Relaxed structures from a DFT study of CH2CCH adsorbed on Mo(321)

They can include metastable forms and reference structures, such as a clean host or a free molecule. Learned potentials proposed many of the starting structures, and made any amorphous part.

A slab (C3H3Mo66), relaxed in rev-vdW-DF2 with the first 30 atoms held:
72
Lattice="9.9571 0 0 -1.9914 11.1768 0 0 0 25" pbc="T T F"
Mo 0 0 6
Mo 7.966 1.863 6
Mo 5.974 3.726 6
Mo 3.983 5.588 6
Mo 1.991 7.451 6
Mo 0 9.314 6
Mo 2.987 0.532 6.841
Mo 0.996 2.395 6.841
Mo 8.961 4.258 6.841
Mo 6.97 6.121 6.841
Mo 4.978 7.983 6.841
Mo 2.987 9.846 6.841
Mo 5.974 1.065 7.683
Mo 3.983 2.927 7.683
Mo 1.991 4.79 7.683
Mo 0 6.653 7.683
Mo 7.966 8.516 7.683
Mo 5.974 10.379 7.683
Mo 8.961 1.597 8.525
Mo 6.97 3.46 8.525
Mo 4.978 5.322 8.525
Mo 2.987 7.185 8.525
Mo 0.996 9.048 8.525
Mo -0.996 10.911 8.525
Mo 3.983 0.266 9.366
Mo 1.991 2.129 9.366
Mo 0 3.992 9.366
Mo 7.966 5.854 9.366
Mo 5.974 7.717 9.366
Mo 3.983 9.58 9.366
Mo 6.984 0.785 10.224
Mo 4.999 2.65 10.223
Mo 3.008 4.513 10.214
Mo 1.018 6.373 10.203
Mo -0.985 8.246 10.222
Mo 6.994 10.1 10.223
Mo 0.023 1.309 11.047
Mo 2.043 8.756 11.048
Mo 7.995 3.165 11.075
Mo 6.01 5.03 11.072
Mo 4.029 6.887 11.07
Mo 0.032 10.619 11.067
Mo 3.007 1.826 11.927
Mo 1.031 3.722 11.906
Mo -0.966 5.547 11.898
Mo 7.009 7.424 11.908
Mo 5.027 9.295 11.901
Mo 3.032 11.175 11.91
Mo 0.066 7.899 12.726
Mo 7.983 0.527 12.762
Mo 5.995 2.401 12.791
Mo 4.017 4.221 12.78
Mo 2.049 6.111 12.759
Mo 8.031 9.867 12.86
Mo 0.933 1.202 13.544
Mo 8.934 2.94 13.5
Mo 6.951 4.811 13.503
Mo 4.988 6.669 13.494
Mo 2.993 8.526 13.484
Mo 1.014 10.254 13.502
Mo -0.034 5.313 14.24
Mo 8.008 7.158 14.228
Mo 5.936 9.023 14.236
Mo 3.954 10.888 14.211
Mo 3.802 1.502 14.252
Mo 1.95 3.571 14.254
C -0.86 10.452 14.652
C 2.09 0.2 15.184
C 8.11 9.468 15.208
H -1.306 8.63 15.746
H 7.419 9.949 15.94
H 2.209 0.284 16.274

A slab (C3H3Mo66), relaxed in rev-vdW-DF2 with the first 30 atoms held:
72
Lattice="9.9571 0 0 -1.9914 11.1768 0 0 0 25" pbc="T T F"
Mo 0 0 6
Mo 7.966 1.863 6
Mo 5.974 3.726 6
Mo 3.983 5.588 6
Mo 1.991 7.451 6
Mo 0 9.314 6
Mo 2.987 0.532 6.841
Mo 0.996 2.395 6.841
Mo 8.961 4.258 6.841
Mo 6.97 6.121 6.841
Mo 4.978 7.983 6.841
Mo 2.987 9.846 6.841
Mo 5.974 1.065 7.683
Mo 3.983 2.927 7.683
Mo 1.991 4.79 7.683
Mo 0 6.653 7.683
Mo 7.966 8.516 7.683
Mo 5.974 10.379 7.683
Mo 8.961 1.597 8.525
Mo 6.97 3.46 8.525
Mo 4.978 5.322 8.525
Mo 2.987 7.185 8.525
Mo 0.996 9.048 8.525
Mo -0.996 10.911 8.525
Mo 3.983 0.266 9.366
Mo 1.991 2.129 9.366
Mo 0 3.992 9.366
Mo 7.966 5.854 9.366
Mo 5.974 7.717 9.366
Mo 3.983 9.58 9.366
Mo 6.996 0.788 10.223
Mo 5.002 2.662 10.207
Mo 3.001 4.511 10.218
Mo 1.01 6.37 10.198
Mo -0.984 8.25 10.219
Mo 6.988 10.1 10.208
Mo 0.043 1.296 11.088
Mo 8.011 3.169 11.079
Mo 6.01 5.03 11.069
Mo 4.011 6.888 11.053
Mo 2.035 8.764 11.062
Mo 0.04 10.626 11.072
Mo 5.031 0.001 11.882
Mo 3.023 1.827 11.923
Mo 1.022 3.706 11.919
Mo -0.973 5.569 11.929
Mo 6.986 7.437 11.867
Mo 5.015 9.293 11.912
Mo 0.046 7.958 12.71
Mo 7.986 0.523 12.773
Mo 6.002 2.392 12.773
Mo 4 4.24 12.764
Mo 2.006 6.112 12.774
Mo 7.948 9.838 12.807
Mo 8.945 2.947 13.493
Mo 6.921 4.827 13.503
Mo 4.957 6.644 13.489
Mo 2.999 8.518 13.454
Mo 0.971 10.352 13.547
Mo 0.978 1.064 13.555
Mo 3.982 1.589 14.23
Mo 1.973 3.46 14.224
Mo 5.899 8.981 14.239
Mo 3.913 10.917 14.202
Mo -0.033 5.342 14.253
Mo 7.901 7.187 14.278
C -0.46 8.997 14.65
C -0.933 10.366 14.751
C -0.495 7.953 15.682
H -1.243 10.705 15.756
H 0.472 7.451 15.858
H -1.009 8.188 16.632

A slab (C3H3Mo66), relaxed in rev-vdW-DF2 with the first 30 atoms held:
72
Lattice="9.9571 0 0 -1.9914 11.1768 0 0 0 25" pbc="T T F"
Mo 0 0 6
Mo 7.966 1.863 6
Mo 5.974 3.726 6
Mo 3.983 5.588 6
Mo 1.991 7.451 6
Mo 0 9.314 6
Mo 2.987 0.532 6.841
Mo 0.996 2.395 6.841
Mo 8.961 4.258 6.841
Mo 6.97 6.121 6.841
Mo 4.978 7.983 6.841
Mo 2.987 9.846 6.841
Mo 5.974 1.065 7.683
Mo 3.983 2.927 7.683
Mo 1.991 4.79 7.683
Mo 0 6.653 7.683
Mo 7.966 8.516 7.683
Mo 5.974 10.379 7.683
Mo 8.961 1.597 8.525
Mo 6.97 3.46 8.525
Mo 4.978 5.322 8.525
Mo 2.987 7.185 8.525
Mo 0.996 9.048 8.525
Mo -0.996 10.911 8.525
Mo 3.983 0.266 9.366
Mo 1.991 2.129 9.366
Mo 0 3.992 9.366
Mo 7.966 5.854 9.366
Mo 5.974 7.717 9.366
Mo 3.983 9.58 9.366
Mo 6.99 0.795 10.213
Mo 5 2.657 10.201
Mo 2.998 4.524 10.222
Mo 1.022 6.378 10.215
Mo -0.97 8.238 10.218
Mo 6.99 10.105 10.21
Mo 0.037 1.31 11.069
Mo 8.001 3.179 11.081
Mo 6.015 5.051 11.085
Mo 4.021 6.894 11.054
Mo 2.031 8.748 11.069
Mo 0.038 10.617 11.063
Mo 3.018 1.818 11.894
Mo 1.018 3.71 11.911
Mo -0.964 5.579 11.912
Mo 7.017 7.443 11.914
Mo 5.021 9.29 11.897
Mo 3.026 11.16 11.895
Mo 4.017 4.207 12.727
Mo 7.97 0.525 12.765
Mo 5.994 2.39 12.769
Mo 2.03 6.138 12.831
Mo 0.028 7.966 12.772
Mo 7.985 9.857 12.763
Mo 0.95 1.044 13.498
Mo 8.953 2.946 13.493
Mo 6.942 4.817 13.525
Mo 2.982 8.593 13.47
Mo 0.957 10.412 13.49
Mo 4.958 6.677 13.58
Mo 3.949 1.539 14.229
Mo 2.029 3.419 14.223
Mo 7.973 7.18 14.231
Mo 5.965 9.04 14.213
Mo 3.966 10.908 14.222
Mo -0.028 5.348 14.266
C 3.392 5.179 14.669
C 2.017 5.503 15.04
C 4.594 5.484 15.44
H 5.243 4.624 15.675
H 1.906 6.033 16.005
H 4.499 6.178 16.291

A slab (C3H3Mo66), relaxed in rev-vdW-DF2 with the first 30 atoms held:
72
Lattice="9.9571 0 0 -1.9914 11.1768 0 0 0 25" pbc="T T F"
Mo 0 0 6
Mo 7.966 1.863 6
Mo 5.974 3.726 6
Mo 3.983 5.588 6
Mo 1.991 7.451 6
Mo 0 9.314 6
Mo 2.987 0.532 6.841
Mo 0.996 2.395 6.841
Mo 8.961 4.258 6.841
Mo 6.97 6.121 6.841
Mo 4.978 7.983 6.841
Mo 2.987 9.846 6.841
Mo 5.974 1.065 7.683
Mo 3.983 2.927 7.683
Mo 1.991 4.79 7.683
Mo 0 6.653 7.683
Mo 7.966 8.516 7.683
Mo 5.974 10.379 7.683
Mo 8.961 1.597 8.525
Mo 6.97 3.46 8.525
Mo 4.978 5.322 8.525
Mo 2.987 7.185 8.525
Mo 0.996 9.048 8.525
Mo -0.996 10.911 8.525
Mo 3.983 0.266 9.366
Mo 1.991 2.129 9.366
Mo 0 3.992 9.366
Mo 7.966 5.854 9.366
Mo 5.974 7.717 9.366
Mo 3.983 9.58 9.366
Mo 6.99 0.781 10.223
Mo 5 2.655 10.215
Mo 3.013 4.519 10.221
Mo 1.016 6.381 10.223
Mo -0.977 8.235 10.211
Mo 6.988 10.104 10.21
Mo 2.02 8.758 11.042
Mo 0.035 1.31 11.067
Mo 7.998 3.162 11.068
Mo 6.012 5.041 11.075
Mo 4.01 6.902 11.059
Mo 0.04 10.618 11.075
Mo 3.028 1.844 11.9
Mo 1.026 3.694 11.896
Mo -0.959 5.56 11.909
Mo 7.027 7.446 11.909
Mo 5.014 9.285 11.919
Mo 3.009 11.147 11.911
Mo 2.014 6.102 12.748
Mo 7.984 0.485 12.786
Mo 5.999 2.382 12.774
Mo 4 4.238 12.771
Mo 0.051 7.974 12.769
Mo 8.035 9.852 12.752
Mo 0.955 1.092 13.492
Mo 8.914 2.929 13.489
Mo 6.972 4.79 13.493
Mo 2.953 8.525 13.544
Mo 0.977 10.421 13.486
Mo 4.998 6.61 13.562
Mo 3.975 1.581 14.236
Mo 1.944 3.421 14.21
Mo 0.004 5.281 14.211
Mo 7.972 7.195 14.221
Mo 5.984 9.02 14.249
Mo 3.925 10.946 14.281
C 4.292 7.785 15.224
C 4.056 9.157 15.509
C 4.437 6.472 15.774
H 3.535 5.873 15.942
H 5.254 6.28 16.477
H 3.741 9.394 16.541
